Relaxed structures from a DFT study of Zr at the coincidence interface of Mo(110) with O-terminated α-quartz SiO2(0001)

They can include metastable forms and reference structures, such as a clean host or a free molecule. Learned potentials proposed many of the starting structures, and made any amorphous part.

A periodic cell (Mo101O72Si30Zr), relaxed in r2SCAN with the first 35 atoms held:
204
Lattice="-5.4572 7.7176 0 -11.8239 -5.1451 0 0.0711 -0.8247 23.7967" pbc="T T T"
Mo -11.497 -1.322 0.016
Mo -6.066 6.372 0.036
Mo -10.755 -3.882 0.142
Mo -14.227 -1.244 0.085
Mo -3.311 -1.147 0.101
Mo -9.755 1.146 0.109
Mo -10.728 4.047 0.104
Mo -8.928 -1.288 0.152
Mo -15.163 1.236 0.177
Mo -4.249 1.394 0.173
Mo -5.194 3.97 0.153
Si -12.531 -2.792 21.05
Si -7.523 -2.19 21.165
Si -2.848 -1.933 21.163
Si -14.877 1.474 21.179
Si -10.098 1.715 21.177
Si -5.642 1.717 21.191
O -11.284 -2.181 21.86
O -13.486 1.748 22.001
O -7.02 1.66 22.048
O -8.462 -3.113 22.134
O -4.182 -2.129 22.053
O -1.855 1.932 22.136
O -6.837 -1.115 22.19
O -10.925 0.724 22.181
O -9.459 2.805 22.216
O -1.784 -1.354 22.317
O -4.506 1.902 22.337
O -16.039 1.476 22.351
Mo -13.236 3.101 23.634
Mo -7.103 0.399 23.694
Mo -1.542 0.508 23.728
Mo -12.432 0.595 23.664
Mo -7.851 2.904 23.659
Mo -5.852 -2.061 23.792
Mo -11.592 2.609 2.143
Mo -11.582 -5.117 2.211
Mo -9.729 -2.578 2.229
Mo -13.324 0.004 2.235
Mo -10.673 0.033 2.246
Mo -7.897 -0.017 2.246
Mo -5.208 0.027 2.204
Mo -14.252 2.576 2.206
Mo -8.802 2.58 2.155
Mo -6.125 2.607 2.201
Mo -3.34 2.586 2.225
Mo -9.719 5.148 2.213
Mo -7.022 5.171 2.208
Mo -12.47 -2.554 2.259
Mo -7.026 -2.524 2.252
Mo -2.427 0.018 2.281
Mo -4.253 5.166 2.265
Mo -6.095 -1.295 4.442
Mo -9.753 1.298 4.439
Mo -7.019 1.291 4.44
Mo -10.637 3.856 4.434
Mo -7.922 3.861 4.44
Mo -10.636 -3.861 4.487
Mo -14.272 -1.276 4.491
Mo -11.549 -1.299 4.487
Mo -8.845 -1.272 4.469
Mo -3.377 -1.275 4.453
Mo -15.186 1.295 4.47
Mo -12.462 1.295 4.474
Mo -4.283 1.294 4.464
Mo -1.545 1.294 4.468
Mo -13.365 3.859 4.461
Mo -5.188 3.854 4.456
Mo -6.083 6.423 4.476
Mo -11.544 -5.14 6.702
Mo -12.456 -2.581 6.73
Mo -9.737 -2.587 6.716
Mo -7.02 -2.587 6.676
Mo -13.371 -0.025 6.705
Mo -10.66 -0.009 6.705
Mo -7.924 -0.014 6.664
Mo -5.198 0.002 6.657
Mo -2.449 -0.007 6.675
Mo -14.294 2.561 6.719
Mo -11.573 2.559 6.698
Mo -8.84 2.57 6.665
Mo -6.112 2.575 6.665
Mo -3.367 2.572 6.687
Mo -9.751 5.129 6.665
Mo -7.011 5.14 6.666
Mo -4.268 5.133 6.71
Mo -4.279 1.252 8.849
Mo -8.868 -1.28 8.915
Mo -6.098 -1.328 8.891
Mo -3.404 -1.326 8.865
Mo -15.157 1.239 8.944
Mo -12.491 1.262 8.923
Mo -9.727 1.279 8.893
Mo -7.048 1.299 8.877
Mo -1.566 1.27 8.947
Mo -10.643 3.831 8.931
Mo -5.188 3.849 8.926
Mo -7.951 3.865 8.921
Mo -6.09 6.406 8.869
Mo -10.637 -3.873 9.022
Mo -14.293 -1.328 9.004
Mo -11.566 -1.304 9.026
Mo -13.398 3.84 8.995
Mo -5.267 0.041 10.944
Mo -11.478 -5.277 10.984
Mo -7.871 -0.068 10.978
Mo -2.474 -0.098 10.966
Mo -11.5 2.444 10.951
Mo -6.033 2.418 11.028
Mo -7.007 5.265 10.957
Mo -7.059 -2.409 11.117
Mo -10.757 0 11.136
Mo -13.388 0.065 11.22
Mo -3.556 2.556 11.186
Mo -8.836 2.727 11.234
Mo -4.304 5.115 11.183
Mo -9.59 -2.585 11.321
Mo -14.246 2.637 11.294
Mo -9.782 4.983 11.27
Zr -12.481 -2.776 11.616
O -4.056 -0.778 12.452
O -8.998 0.745 12.541
O -14.813 -1.035 12.634
O -2.709 1.323 12.722
O -12.604 2.875 12.651
O -7.227 2.901 12.702
O -5.861 5.15 12.744
O -11.966 -4.526 12.871
O -5.784 -2.714 12.857
O -10.403 -1.326 12.857
O -9.527 -3.858 12.999
O -12.776 0.307 13.171
Si -3.519 0.225 13.64
Si -9.411 -0.328 13.72
Si -6.494 3.989 13.68
Si -11.819 3.771 13.758
Si -10.716 -4.514 13.899
Si -13.754 -0.731 13.884
O -12.938 -2.104 14.235
O -8.116 -1.026 14.39
O -15.626 1.778 14.414
O -10.648 2.93 14.502
O -5.3 3.255 14.476
O -2.502 -0.576 14.592
O -4.735 0.746 14.555
O -7.524 4.567 14.777
O -7.381 -3.473 14.923
O -10.216 0.379 14.911
O -11.288 -3.797 15.247
O -14.427 -0.319 15.277
Si -5.32 1.967 15.439
Si -7.798 -2.07 15.597
Si -10.49 1.789 15.642
Si -8.077 5.852 15.566
Si -12.411 -2.716 15.666
Si -15.283 0.964 15.761
O -4.141 -2.198 15.966
O -6.805 1.648 15.976
O -4.809 5.564 16.436
O -9.104 -2.225 16.507
O -6.591 -1.594 16.546
O -11.837 1.628 16.493
O -1.848 1.883 16.52
O -11.667 -1.654 16.633
O -9.269 2.146 16.634
O -4.421 2.289 16.716
O -14.427 1.848 16.807
O -7.272 6.205 16.918
Si -5.152 -1.91 17.189
Si -7.796 1.889 17.233
Si -10.319 -1.883 17.507
Si -3.042 2.361 17.521
Si -13.005 1.807 17.579
Si -5.804 6.122 17.574
O -4.683 -0.578 17.955
O -11.62 -5.32 18.052
O -14.698 -1.28 18.075
O -7.391 3.177 18.126
O -7.729 0.581 18.185
O -10.592 4.548 18.211
O -10.057 -0.525 18.341
O -12.791 3.195 18.383
O -10.447 -3.092 18.551
O -12.985 0.593 18.641
O -3.174 1.383 18.797
O -5.841 5.157 18.855
Si -10.963 -4.445 19.231
Si -8.745 -0.15 19.213
Si -11.511 3.696 19.244
Si -13.878 -0.583 19.283
Si -4.042 0.104 19.257
Si -6.699 3.909 19.391
O -12.964 -1.711 19.945
O -8.191 -1.512 19.863
O -10.81 2.4 19.895
O -2.989 -0.862 19.984
O -15.2 2.561 20.023
O -5.667 2.957 20.163
O -12.133 -4.16 20.294
O -5.253 0.438 20.282
O -14.841 0.035 20.428
O -6.39 -3.117 20.514
O -8.981 0.82 20.455
O -7.797 4.417 20.465

A periodic cell (Mo101O72Si30Zr), relaxed in r2SCAN with the first 35 atoms held:
204
Lattice="-5.4572 7.7176 0 -11.8239 -5.1451 0 0.0711 -0.8247 23.7967" pbc="T T T"
Mo -11.497 -1.322 0.016
Mo -6.066 6.372 0.036
Mo -10.755 -3.882 0.142
Mo -14.227 -1.244 0.085
Mo -3.311 -1.147 0.101
Mo -9.755 1.146 0.109
Mo -10.728 4.047 0.104
Mo -8.928 -1.288 0.152
Mo -15.163 1.236 0.177
Mo -4.249 1.394 0.173
Mo -5.194 3.97 0.153
Si -12.531 -2.792 21.05
Si -7.523 -2.19 21.165
Si -2.848 -1.933 21.163
Si -14.877 1.474 21.179
Si -10.098 1.715 21.177
Si -5.642 1.717 21.191
O -11.284 -2.181 21.86
O -13.486 1.748 22.001
O -7.02 1.66 22.048
O -8.462 -3.113 22.134
O -4.182 -2.129 22.053
O -1.855 1.932 22.136
O -6.837 -1.115 22.19
O -10.925 0.724 22.181
O -9.459 2.805 22.216
O -1.784 -1.354 22.317
O -4.506 1.902 22.337
O -16.039 1.476 22.351
Mo -13.236 3.101 23.634
Mo -7.103 0.399 23.694
Mo -1.542 0.508 23.728
Mo -12.432 0.595 23.664
Mo -7.851 2.904 23.659
Mo -5.852 -2.061 23.792
Mo -11.579 2.63 2.139
Mo -8.787 2.602 2.148
Mo -11.573 -5.094 2.205
Mo -9.717 -2.556 2.222
Mo -12.458 -2.53 2.248
Mo -7.013 -2.501 2.244
Mo -13.313 0.026 2.224
Mo -7.884 0.005 2.24
Mo -5.196 0.047 2.2
Mo -10.658 0.055 2.239
Mo -14.24 2.596 2.191
Mo -6.11 2.627 2.2
Mo -3.328 2.606 2.218
Mo -9.706 5.168 2.206
Mo -7.009 5.191 2.201
Mo -2.418 0.041 2.274
Mo -4.244 5.185 2.256
Mo -6.066 -1.25 4.436
Mo -3.353 -1.233 4.441
Mo -15.162 1.337 4.447
Mo -12.432 1.338 4.449
Mo -9.728 1.34 4.425
Mo -6.993 1.334 4.435
Mo -13.339 3.905 4.441
Mo -10.607 3.898 4.419
Mo -7.902 3.901 4.429
Mo -5.163 3.895 4.448
Mo -10.612 -3.82 4.46
Mo -11.527 -1.257 4.472
Mo -14.251 -1.231 4.463
Mo -8.82 -1.224 4.453
Mo -4.256 1.334 4.456
Mo -1.526 1.336 4.452
Mo -6.064 6.463 4.459
Mo -6.978 -2.513 6.643
Mo -7.888 0.054 6.65
Mo -11.515 -5.067 6.663
Mo -12.422 -2.506 6.681
Mo -9.699 -2.515 6.687
Mo -13.331 0.048 6.675
Mo -10.619 0.061 6.689
Mo -5.155 0.068 6.651
Mo -2.404 0.064 6.666
Mo -14.249 2.632 6.674
Mo -11.524 2.63 6.669
Mo -8.79 2.635 6.66
Mo -6.067 2.634 6.65
Mo -3.323 2.635 6.675
Mo -9.705 5.201 6.661
Mo -6.966 5.209 6.65
Mo -4.231 5.198 6.673
Mo -4.191 1.339 8.845
Mo -6.046 6.501 8.841
Mo -10.584 -3.77 8.921
Mo -14.244 -1.229 8.93
Mo -8.824 -1.206 8.891
Mo -6.078 -1.226 8.87
Mo -3.333 -1.219 8.855
Mo -15.142 1.359 8.865
Mo -12.411 1.364 8.883
Mo -9.704 1.367 8.894
Mo -6.97 1.368 8.88
Mo -13.334 3.911 8.917
Mo -10.598 3.934 8.892
Mo -7.875 3.921 8.89
Mo -5.137 3.943 8.896
Mo -11.523 -1.212 9.002
Mo -1.489 1.357 8.976
Mo -5.133 0.064 10.917
Mo -6.994 5.372 10.928
Mo -11.387 -5.107 11.005
Mo -7.026 -2.433 11.028
Mo -13.425 0.149 11.021
Mo -7.989 0.146 10.957
Mo -5.964 2.486 11.021
Mo -11.434 2.561 10.999
Mo -2.211 0.151 11.129
Mo -14.183 2.637 11.123
Mo -8.807 2.829 11.125
Mo -9.561 5.236 11.057
Mo -4.256 5.254 11.098
Mo -9.541 -2.424 11.199
Mo -10.753 0 11.19
Mo -3.516 2.558 11.162
O -10.14 -4.053 12.521
O -14.716 -0.952 12.485
O -7.222 2.954 12.667
O -5.775 5.149 12.661
O -4.338 -0.909 12.812
O -12.417 -0.055 12.818
O -0.609 0.21 12.799
O -2.968 1.364 12.825
O -12.728 2.616 12.759
O -10.14 -1.288 12.877
O -8.166 0.497 13.115
O -6.286 -2.746 13.198
Zr -6.427 -0.716 13.303
Si -6.482 4.052 13.605
Si -11.142 -4.643 13.731
Si -13.587 -0.752 13.688
Si -3.625 0.241 13.738
Si -9.27 -0.404 13.891
Si -12.106 3.547 13.897
O -13.095 -2.135 14.326
O -15.772 1.821 14.309
O -5.34 3.298 14.482
O -5.012 0.706 14.551
O -10.792 2.902 14.603
O -8.146 -1.322 14.694
O -7.505 4.724 14.651
O -2.63 -0.407 14.807
O -14.185 -0.005 14.987
O -10.148 0.365 14.972
O -7.715 -3.854 15.101
O -11.449 -3.84 15.104
Si -5.411 2.034 15.453
Si -15.224 1.053 15.61
Si -8.044 5.894 15.595
Si -12.483 -2.738 15.678
Si -10.522 1.753 15.707
Si -7.897 -2.449 15.861
O -4.073 -2.26 16.033
O -6.883 1.709 15.993
O -4.669 5.539 16.376
O -11.847 1.485 16.55
O -6.554 -1.961 16.582
O -11.65 -1.705 16.608
O -1.826 1.832 16.64
O -4.398 2.241 16.649
O -14.43 1.914 16.73
O -9.324 2.182 16.693
O -9.141 -2.416 16.816
O -7.156 6.153 16.901
Si -5.094 -2.057 17.258
Si -7.855 1.894 17.278
Si -3.071 2.323 17.549
Si -5.674 6.067 17.528
Si -10.425 -1.906 17.639
Si -13.05 1.795 17.564
O -4.774 -0.656 17.977
O -11.557 -5.364 18.057
O -14.75 -1.311 18.084
O -7.775 0.525 18.135
O -7.407 3.151 18.174
O -12.77 3.202 18.325
O -10.467 4.431 18.293
O -10.127 -0.509 18.387
O -13.097 0.605 18.646
O -10.648 -3.038 18.731
O -3.282 1.35 18.804
O -5.747 5.083 18.791
Si -8.777 -0.156 19.22
Si -11.024 -4.484 19.294
Si -13.937 -0.603 19.296
Si -4.116 0.055 19.268
Si -11.517 3.649 19.258
Si -6.659 3.906 19.394
O -12.994 -1.727 19.933
O -8.232 -1.511 19.879
O -10.904 2.334 19.928
O -3.028 -0.89 19.963
O -15.205 2.569 20.033
O -5.633 2.941 20.151
O -12.204 -4.226 20.35
O -5.311 0.409 20.293
O -14.882 0.022 20.447
O -8.96 0.875 20.418
O -6.403 -3.103 20.475
O -7.739 4.441 20.464

A periodic cell (Mo100O72Si30Zr), relaxed in r2SCAN with the first 35 atoms held:
203
Lattice="-5.4572 7.7176 0 -11.8239 -5.1451 0 0.0711 -0.8247 23.7967" pbc="T T T"
Mo -11.497 -1.322 0.016
Mo -6.066 6.372 0.036
Mo -10.755 -3.882 0.142
Mo -14.227 -1.244 0.085
Mo -3.311 -1.147 0.101
Mo -9.755 1.146 0.109
Mo -10.728 4.047 0.104
Mo -8.928 -1.288 0.152
Mo -15.163 1.236 0.177
Mo -4.249 1.394 0.173
Mo -5.194 3.97 0.153
Si -12.531 -2.792 21.05
Si -7.523 -2.19 21.165
Si -2.848 -1.933 21.163
Si -14.877 1.474 21.179
Si -10.098 1.715 21.177
Si -5.642 1.717 21.191
O -11.284 -2.181 21.86
O -13.486 1.748 22.001
O -7.02 1.66 22.048
O -8.462 -3.113 22.134
O -4.182 -2.129 22.053
O -1.855 1.932 22.136
O -6.837 -1.115 22.19
O -10.925 0.724 22.181
O -9.459 2.805 22.216
O -1.784 -1.354 22.317
O -4.506 1.902 22.337
O -16.039 1.476 22.351
Mo -13.236 3.101 23.634
Mo -7.103 0.399 23.694
Mo -1.542 0.508 23.728
Mo -12.432 0.595 23.664
Mo -7.851 2.904 23.659
Mo -5.852 -2.061 23.792
Mo -11.588 2.62 2.142
Mo -11.583 -5.105 2.209
Mo -9.727 -2.566 2.225
Mo -7.022 -2.509 2.249
Mo -13.323 0.015 2.229
Mo -10.668 0.045 2.242
Mo -7.892 -0.003 2.247
Mo -5.204 0.038 2.208
Mo -14.249 2.589 2.197
Mo -8.796 2.592 2.157
Mo -6.121 2.617 2.204
Mo -3.34 2.595 2.225
Mo -9.717 5.158 2.214
Mo -7.019 5.182 2.21
Mo -12.471 -2.542 2.255
Mo -2.431 0.03 2.281
Mo -4.253 5.176 2.262
Mo -6.086 -1.272 4.445
Mo -9.747 1.322 4.438
Mo -13.36 3.884 4.449
Mo -10.627 3.882 4.433
Mo -7.917 3.881 4.445
Mo -10.634 -3.836 4.469
Mo -14.272 -1.253 4.483
Mo -11.55 -1.275 4.479
Mo -3.371 -1.254 4.464
Mo -8.837 -1.24 4.465
Mo -15.184 1.316 4.46
Mo -12.452 1.322 4.458
Mo -7.009 1.313 4.451
Mo -4.277 1.313 4.474
Mo -1.546 1.315 4.464
Mo -5.186 3.874 4.463
Mo -6.089 6.445 4.469
Mo -11.548 -5.103 6.678
Mo -12.45 -2.545 6.697
Mo -9.736 -2.549 6.692
Mo -7.003 -2.544 6.67
Mo -13.37 0.006 6.689
Mo -10.655 0.031 6.697
Mo -7.917 0.021 6.663
Mo -5.184 0.041 6.686
Mo -2.437 0.023 6.686
Mo -14.285 2.602 6.685
Mo -11.561 2.6 6.684
Mo -8.829 2.606 6.671
Mo -6.095 2.609 6.682
Mo -3.363 2.596 6.694
Mo -9.738 5.17 6.68
Mo -6.994 5.172 6.685
Mo -4.273 5.17 6.689
Mo -10.631 -3.811 8.926
Mo -6.091 -1.281 8.908
Mo -3.379 -1.271 8.9
Mo -14.268 -1.244 8.914
Mo -8.878 -1.233 8.903
Mo -15.188 1.332 8.887
Mo -12.46 1.327 8.877
Mo -9.737 1.315 8.915
Mo -7.033 1.335 8.888
Mo -4.223 1.282 8.897
Mo -13.388 3.89 8.941
Mo -10.629 3.881 8.94
Mo -7.941 3.904 8.926
Mo -6.089 6.454 8.867
Mo -11.575 -1.263 9.031
Mo -1.526 1.306 8.985
Mo -5.158 3.878 8.966
Mo -11.553 2.498 10.936
Mo -7.03 5.284 10.942
Mo -11.497 -5.141 11.039
Mo -7.918 -0.005 10.96
Mo -5.229 0.073 10.957
Mo -6.094 2.415 10.999
Mo -7.136 -2.38 11.098
Mo -2.324 -0.073 11.148
Mo -13.432 0.126 11.062
Mo -14.247 2.625 11.131
Mo -9.597 -2.468 11.232
Mo -10.803 0.005 11.216
Mo -4.318 5.288 11.15
Mo -8.837 2.741 11.257
Mo -9.797 4.964 11.266
Zr -3.313 2.579 11.358
O -10.21 -4.098 12.516
O -4.117 -0.853 12.493
O -14.675 -0.845 12.588
O -8.967 0.808 12.574
O -12.743 2.756 12.689
O -7.245 2.837 12.715
O -5.829 5.028 12.68
O -5.899 -2.784 12.799
O -10.192 -1.373 12.891
O -12.4 0.094 12.866
O -0.617 0.071 12.854
O -2.937 1.299 12.927
Si -9.329 -0.281 13.748
Si -3.664 0.109 13.745
Si -11.951 3.723 13.724
Si -6.46 3.904 13.659
Si -11.16 -4.707 13.766
Si -13.509 -0.655 13.771
O -12.986 -2.073 14.284
O -15.711 1.798 14.314
O -5.261 3.131 14.42
O -8.024 -0.903 14.478
O -10.762 2.951 14.515
O -2.602 -0.66 14.664
O -4.886 0.57 14.69
O -7.554 -3.452 14.822
O -7.45 4.511 14.773
O -10.223 0.404 14.899
O -11.515 -3.915 15.127
O -14.115 0.012 15.1
Si -5.377 1.9 15.462
Si -7.8 -2.059 15.598
Si -10.531 1.804 15.638
Si -8.037 5.753 15.599
Si -12.504 -2.752 15.661
Si -15.195 1.075 15.655
O -6.885 1.69 15.97
O -9.524 5.367 16.06
O -4.641 5.541 16.39
O -9.112 -2.184 16.502
O -6.548 -1.741 16.548
O -11.859 1.611 16.507
O -1.931 1.854 16.531
O -11.683 -1.756 16.632
O -9.325 2.188 16.637
O -14.43 2.003 16.736
O -4.496 2.277 16.742
O -7.15 6.128 16.885
Si -5.115 -1.987 17.225
Si -7.86 1.901 17.238
Si -10.334 -1.908 17.508
Si -3.109 2.344 17.536
Si -5.678 6.055 17.526
Si -13.042 1.85 17.562
O -4.689 -0.614 17.951
O -11.569 -5.375 18.051
O -14.725 -1.299 18.076
O -7.79 0.561 18.146
O -7.433 3.162 18.154
O -10.55 4.517 18.291
O -10.107 -0.555 18.366
O -12.794 3.219 18.386
O -10.42 -3.125 18.544
O -13.08 0.618 18.602
O -3.227 1.379 18.818
O -5.749 5.074 18.793
Si -10.956 -4.464 19.226
Si -8.776 -0.165 19.207
Si -13.907 -0.587 19.277
Si -4.074 0.083 19.263
Si -11.521 3.678 19.273
Si -6.677 3.9 19.376
O -12.969 -1.695 19.95
O -8.188 -1.513 19.86
O -10.852 2.365 19.91
O -3.004 -0.863 19.988
O -15.193 2.567 20.035
O -5.657 2.942 20.155
O -12.14 -4.153 20.27
O -5.283 0.42 20.288
O -14.857 0.031 20.436
O -8.985 0.822 20.444
O -6.393 -3.133 20.541
O -7.751 4.442 20.457

A periodic cell (Mo100O72Si30Zr), relaxed in r2SCAN with the first 35 atoms held:
203
Lattice="-5.4572 7.7176 0 -11.8239 -5.1451 0 0.0711 -0.8247 23.7967" pbc="T T T"
Mo -11.497 -1.322 0.016
Mo -6.066 6.372 0.036
Mo -10.755 -3.882 0.142
Mo -14.227 -1.244 0.085
Mo -3.311 -1.147 0.101
Mo -9.755 1.146 0.109
Mo -10.728 4.047 0.104
Mo -8.928 -1.288 0.152
Mo -15.163 1.236 0.177
Mo -4.249 1.394 0.173
Mo -5.194 3.97 0.153
Si -12.531 -2.792 21.05
Si -7.523 -2.19 21.165
Si -2.848 -1.933 21.163
Si -14.877 1.474 21.179
Si -10.098 1.715 21.177
Si -5.642 1.717 21.191
O -11.284 -2.181 21.86
O -13.486 1.748 22.001
O -7.02 1.66 22.048
O -8.462 -3.113 22.134
O -4.182 -2.129 22.053
O -1.855 1.932 22.136
O -6.837 -1.115 22.19
O -10.925 0.724 22.181
O -9.459 2.805 22.216
O -1.784 -1.354 22.317
O -4.506 1.902 22.337
O -16.039 1.476 22.351
Mo -13.236 3.101 23.634
Mo -7.103 0.399 23.694
Mo -1.542 0.508 23.728
Mo -12.432 0.595 23.664
Mo -7.851 2.904 23.659
Mo -5.852 -2.061 23.792
Mo -11.587 2.619 2.141
Mo -11.583 -5.105 2.208
Mo -9.727 -2.565 2.226
Mo -7.022 -2.512 2.248
Mo -13.323 0.015 2.23
Mo -10.669 0.044 2.242
Mo -7.891 -0.005 2.245
Mo -5.204 0.038 2.206
Mo -14.25 2.588 2.199
Mo -8.796 2.592 2.154
Mo -6.12 2.617 2.204
Mo -3.341 2.596 2.224
Mo -9.714 5.159 2.211
Mo -7.019 5.183 2.208
Mo -12.471 -2.543 2.253
Mo -2.428 0.031 2.282
Mo -4.253 5.177 2.262
Mo -6.08 -1.272 4.444
Mo -9.744 1.319 4.436
Mo -7.009 1.315 4.445
Mo -13.357 3.884 4.446
Mo -10.623 3.876 4.432
Mo -7.913 3.884 4.44
Mo -10.636 -3.834 4.473
Mo -14.269 -1.251 4.481
Mo -11.546 -1.273 4.482
Mo -3.369 -1.253 4.457
Mo -8.836 -1.243 4.46
Mo -15.188 1.321 4.458
Mo -12.451 1.317 4.458
Mo -4.273 1.315 4.471
Mo -1.546 1.316 4.463
Mo -5.187 3.877 4.463
Mo -6.085 6.447 4.472
Mo -11.555 -5.093 6.683
Mo -7.004 -2.55 6.656
Mo -12.454 -2.531 6.712
Mo -9.725 -2.55 6.688
Mo -13.373 0.022 6.679
Mo -10.645 0.025 6.695
Mo -7.909 0.015 6.659
Mo -5.181 0.035 6.666
Mo -2.437 0.031 6.694
Mo -14.281 2.601 6.682
Mo -11.558 2.594 6.673
Mo -8.824 2.595 6.673
Mo -6.098 2.606 6.672
Mo -3.357 2.602 6.696
Mo -9.724 5.16 6.674
Mo -7.004 5.177 6.681
Mo -4.265 5.169 6.692
Mo -10.627 -3.81 8.932
Mo -11.571 -1.274 8.945
Mo -6.073 -1.297 8.878
Mo -3.377 -1.256 8.903
Mo -8.859 -1.23 8.916
Mo -15.206 1.329 8.883
Mo -12.445 1.306 8.9
Mo -9.728 1.33 8.906
Mo -7.016 1.335 8.884
Mo -4.229 1.281 8.895
Mo -13.385 3.878 8.913
Mo -10.619 3.878 8.909
Mo -7.932 3.896 8.936
Mo -5.183 3.908 8.93
Mo -6.091 6.458 8.882
Mo -14.297 -1.264 8.955
Mo -1.538 1.321 9.017
Mo -5.238 -0.001 10.945
Mo -11.596 2.586 10.936
Mo -11.502 -5.125 11.022
Mo -7.801 -0.007 10.97
Mo -13.567 0.097 11.044
Mo -6 2.459 11.017
Mo -7.052 5.312 10.957
Mo -7.081 -2.451 11.06
Mo -4.325 5.191 11.136
Mo -2.271 0.086 11.182
Mo -3.566 2.518 11.21
Mo -14.248 2.572 11.155
Mo -8.858 2.635 11.218
Mo -9.735 5.019 11.213
Mo -9.522 -2.509 11.265
Zr -10.735 -0.016 11.441
O -10.205 -4.143 12.522
O -14.772 -0.987 12.532
O -4.165 -0.871 12.517
O -8.913 0.754 12.615
O -7.23 2.918 12.653
O -5.824 5.104 12.687
O -5.887 -2.912 12.755
O -12.447 -0.17 12.8
O -0.657 0.133 12.835
O -3.005 1.347 12.829
O -12.74 2.614 12.762
O -10.045 -1.467 13.037
Si -6.478 3.977 13.643
Si -13.618 -0.825 13.719
Si -3.71 0.167 13.698
Si -11.935 3.637 13.734
Si -11.186 -4.72 13.761
Si -9.186 -0.337 13.833
O -13.118 -2.208 14.332
O -15.781 1.75 14.299
O -7.859 -0.905 14.546
O -10.723 2.898 14.525
O -5.309 3.215 14.454
O -4.944 0.644 14.616
O -2.649 -0.55 14.672
O -7.513 4.597 14.701
O -7.503 -3.487 14.839
O -10.106 0.373 14.946
O -14.156 -0.034 15.009
O -11.504 -3.938 15.137
Si -5.389 1.949 15.451
Si -7.745 -2.108 15.637
Si -15.201 1.033 15.616
Si -8.052 5.833 15.571
Si -12.511 -2.802 15.695
Si -10.491 1.766 15.66
O -6.884 1.727 15.988
O -4.063 -2.308 16.064
O -4.621 5.51 16.405
O -9.111 -2.204 16.462
O -11.838 1.533 16.487
O -11.672 -1.756 16.597
O -1.872 1.794 16.645
O -6.549 -1.821 16.657
O -14.396 1.962 16.671
O -9.326 2.195 16.688
O -4.445 2.264 16.701
O -7.122 6.162 16.838
Si -5.082 -2.005 17.267
Si -7.851 1.907 17.263
Si -10.323 -1.912 17.478
Si -13.024 1.824 17.526
Si -5.666 6.058 17.514
Si -3.097 2.331 17.561
O -11.537 -5.38 18.042
O -4.682 -0.614 17.971
O -14.72 -1.3 18.074
O -7.766 0.557 18.155
O -7.428 3.167 18.175
O -10.086 -0.556 18.331
O -12.75 3.211 18.32
O -10.477 4.496 18.329
O -10.413 -3.121 18.524
O -13.086 0.624 18.601
O -5.768 5.092 18.792
O -3.271 1.405 18.862
Si -10.945 -4.458 19.218
Si -8.772 -0.166 19.201
Si -13.909 -0.584 19.277
Si -4.084 0.085 19.286
Si -11.51 3.667 19.26
Si -6.671 3.908 19.388
O -8.204 -1.512 19.869
O -10.879 2.35 19.922
O -12.971 -1.688 19.956
O -2.999 -0.859 19.992
O -15.185 2.579 20.041
O -5.646 2.945 20.158
O -12.137 -4.144 20.255
O -5.3 0.406 20.305
O -14.864 0.034 20.431
O -8.988 0.831 20.429
O -6.41 -3.134 20.515
O -7.745 4.44 20.472
